Relaxed crystal structures

LiScAl2 (Fm-3m), relaxed in PBE:
{"group": "Fm-3m", "cell": {"a": 6.588}, "sites": [["Li", "4a", 0, 0, 0], ["Sc", "4b", 0.5, 0.5, 0.5], ["Al", "8c", 0.25, 0.25, 0.25]]}

LiScAl2 (F-43m), relaxed in PBE:
{"group": "F-43m", "cell": {"a": 6.497}, "sites": [["Al", "4a", 0, 0, 0], ["Sc", "4b", 0.5, 0.5, 0.5], ["Al", "4c", 0.25, 0.25, 0.25], ["Li", "4d", 0.75, 0.75, 0.75]]}

Li2MgGe (Fm-3m), relaxed in PBE:
{"group": "Fm-3m", "cell": {"a": 6.354}, "sites": [["Ge", "4a", 0, 0, 0], ["Mg", "4b", 0.5, 0.5, 0.5], ["Li", "8c", 0.25, 0.25, 0.25]]}

Li2ScGe (Fm-3m), relaxed in PBE:
{"group": "Fm-3m", "cell": {"a": 6.265}, "sites": [["Ge", "4a", 0, 0, 0], ["Sc", "4b", 0.5, 0.5, 0.5], ["Li", "8c", 0.25, 0.25, 0.25]]}

Li2MgSb (Fm-3m), relaxed in PBE:
{"group": "Fm-3m", "cell": {"a": 6.79}, "sites": [["Sb", "4a", 0, 0, 0], ["Mg", "4b", 0.5, 0.5, 0.5], ["Li", "8c", 0.25, 0.25, 0.25]]}

Li2MgPd (Fm-3m), relaxed in PBE:
{"group": "Fm-3m", "cell": {"a": 6.284}, "sites": [["Pd", "4a", 0, 0, 0], ["Mg", "4b", 0.5, 0.5, 0.5], ["Li", "8c", 0.25, 0.25, 0.25]]}

LiMg2Pd (Fm-3m), relaxed in PBE:
{"group": "Fm-3m", "cell": {"a": 6.492}, "sites": [["Pd", "4a", 0, 0, 0], ["Li", "4b", 0.5, 0.5, 0.5], ["Mg", "8c", 0.25, 0.25, 0.25]]}

Sc2AlSi (Fm-3m), relaxed in PBE:
{"group": "Fm-3m", "cell": {"a": 6.685}, "sites": [["Al", "4a", 0, 0, 0], ["Si", "4b", 0.5, 0.5, 0.5], ["Sc", "8c", 0.25, 0.25, 0.25]]}

Li3Ge (Fm-3m), relaxed in PBE:
{"group": "Fm-3m", "cell": {"a": 6.221}, "sites": [["Ge", "4a", 0, 0, 0], ["Li", "4b", 0.5, 0.5, 0.5], ["Li", "8c", 0.25, 0.25, 0.25]]}

Li3Te (Fm-3m), relaxed in PBE:
{"group": "Fm-3m", "cell": {"a": 6.84}, "sites": [["Te", "4a", 0, 0, 0], ["Li", "4b", 0.5, 0.5, 0.5], ["Li", "8c", 0.25, 0.25, 0.25]]}
